Relaxed surfaces of TiPt3I6Rb2Cl6 (P-1)

Miller indices refer to the conventional cell with roughly a = 7.6 Å, b = 6.9 Å, c = 13.4 Å, alpha = 88.3°, beta = 86.9°, gamma = 56.8°. A slab's termination, or an adsorbate's site, needn't be the most stable one. Unless it was free, the lattice is the bulk crystal's, which may come from another functional.

A (001) slab (6 Cl, 6 I, 3 Pt, 2 Rb and 1 Ti atoms), relaxed in r2SCAN with the first 7 atoms held:
18
Lattice="6.928 0 0 2.6665 6.498 0 0 0 25.6938" pbc="T T F"
Cl 4.998 0.707 10.556
Rb 6.4 4.106 10.615
Cl 1.332 1.28 10.813
Cl 2.919 4.628 10.809
I 5.884 1.158 14.216
I 2.123 3.301 14.233
I 5.262 5.561 14.201
Cl 6.688 1.872 7.948
Cl 8.243 5.219 7.963
Rb 3.193 2.376 8.216
Cl 4.574 5.775 8.187
Ti 6.925 0 9.372
Pt 4.264 0.065 15.953
Pt 7.477 2.207 15.994
Pt 3.729 4.394 15.97
I 5.874 1.097 17.729
I 2.169 3.28 17.742
I 5.355 5.453 17.714
